MgGaSe2I (P2/m)

MgGaSe2I was modelled from MgAlSe2I (P2/m; itself a randomly generated crystal) by replacing Al by Ga.

PBEsol: plane-wave DFT (VASP), gave the structure
G0W0@PBE: many-body GW (VASP), at the PBEsol geometry
PET-OMat-S+D3(BJ): machine-learned potential, relaxed for itself

Computing times, on virtual CPUs of a shared server
Method | k-points | One run
PBEsol (VASP) | 6×7×4 | 76 s on 1 CPU
r2SCAN (VASP) | 6×7×4 | 4.2 min on 1 CPU
B3LYP (VASP) | 3×4×2 | 1.8 min on 2 CPUs
G0W0@PBE (VASP) | 3×3×2 | 5.3 min on 8 CPUs
PET-OMat-S+D3(BJ) | n/a | under 1 s on 1 CPU
One run is the wall time to compute the 5-atom cell from scratch, at fixed geometry with those k-points, plus any analysis of its bands, orbitals and charges, which differs between methods.

A machine-learned potential finds that this structure, once disturbed, distorts and gains at least 243 meV per atom. The G0W0@PBE gap is rough, as its k-mesh is coarse. Spin-orbit coupling is left out of the properties listed below, though the crystal holds I. The formation energy's elemental references include the I2 molecule.

The crystal is monoclinic (P2/m). Its primitive cell in JSON:
{"lattice_angstrom": [[-0.8291, 0.0, -4.5321], [0.0, 3.7305, 0.0], [8.0467, 0.0, -0.0454]], "species": ["Mg", "Ga", "Se", "Se", "I"], "fractional": [[0.5, 0.5, 0.5], [0.5, 0.0, 0.0], [0.6523, 0.5, 0.8256], [0.3477, 0.5, 0.1744], [0.0, 0.0, 0.5]]}

Mg has 4 I at 2.96 and 2 Se at 2.59 Å; Ga has 4 Se at 2.51 Å.

At 0 K, PBEsol finds it unstable against strain.

Property | Method and value
Band gap (eV) | PBEsol gives 0.38, G0W0@PBE gives 1.29
Formation energy (eV/atom) | PBEsol gives −0.590, PET-OMat-S+D3(BJ) gives −0.622
Volume per atom (Å³) | PBEsol gives 27.24, PET-OMat-S+D3(BJ) gives 27.08
Harmonic-mean electron mass (m_e) | PBEsol gives 0.139
Harmonic-mean hole mass (m_e) | PBEsol gives 0.38
Highest TO phonon at Γ (cm⁻¹) | PBEsol gives 292, PET-OMat-S+D3(BJ) gives 294

In PBEsol the gap is indirect; the valence edge is mainly Se p.